Relaxed crystal structures

TlHg2GaTe4 (I-42m), relaxed in r2SCAN+rVV10:
{"group": "I-42m", "cell": {"a": 7.667, "c": 8.746}, "sites": [["Tl", "2a", 0, 0, 0], ["Hg", "4d", 0, 0.5, 0.25], ["Ga", "2b", 0, 0, 0.5], ["Te", "8i", 0.2075, 0.2075, 0.352]]}

HgIn2SiTe4 (I-42m), relaxed in r2SCAN+rVV10:
{"group": "I-42m", "cell": {"a": 8.345, "c": 7.022}, "sites": [["In", "4c", 0, 0.5, 0], ["Hg", "2b", 0, 0, 0.5], ["Si", "2a", 0, 0, 0], ["Te", "8i", 0.1736, 0.1736, 0.2157]]}

Tl2HgTiTe4 (I-42m), relaxed in r2SCAN+rVV10:
{"group": "I-42m", "cell": {"a": 8.635, "c": 6.808}, "sites": [["Tl", "4c", 0, 0.5, 0], ["Hg", "2b", 0, 0, 0.5], ["Ti", "2a", 0, 0, 0], ["Te", "8i", 0.176, 0.176, 0.2227]]}

Cs2PbHgTe4 (I-42m), relaxed in r2SCAN+rVV10:
{"group": "I-42m", "cell": {"a": 9.088, "c": 7.58}, "sites": [["Cs", "4c", 0, 0.5, 0], ["Hg", "2b", 0, 0, 0.5], ["Pb", "2a", 0, 0, 0], ["Te", "8i", 0.1693, 0.1693, 0.2477]]}
